Relaxed structures from a DFT study of a free-standing 0.56 nm thick (10-10) film of Pd2Si (P-62m); 7 atomic layers, both faces Pd-terminated and cut 0.34 Å above the next Si layer

They can include metastable forms, forms that only their symmetry keeps from distorting, and reference structures, such as a clean host or a free molecule. Many lattices were held, and may come from another functional.

A film (6 Pd and 3 Si atoms), relaxed in PBEsol:
9
Lattice="3.5042 0 0 0 6.4791 0 0 0 19.4" pbc="T T F"
Pd 1.752 1.603 7.664
Si 0 3.189 7.943
Pd 0 5.548 8.2
Pd 0 1.502 9.7
Pd 1.752 3.87 9.7
Si 1.752 6.345 9.7
Pd 0 5.548 11.2
Si 0 3.189 11.457
Pd 1.752 1.603 11.736

A film (6 Pd and 3 Si atoms), relaxed in r2SCAN:
9
Lattice="3.5042 0 0 0 6.4791 0 0 0 19.4" pbc="T T F"
Pd 1.752 1.607 7.629
Si 0 3.183 7.919
Pd 0 5.549 8.169
Pd 0 1.501 9.7
Pd 1.752 3.877 9.7
Si 1.752 6.34 9.7
Pd 0 5.549 11.231
Si 0 3.183 11.481
Pd 1.752 1.607 11.771
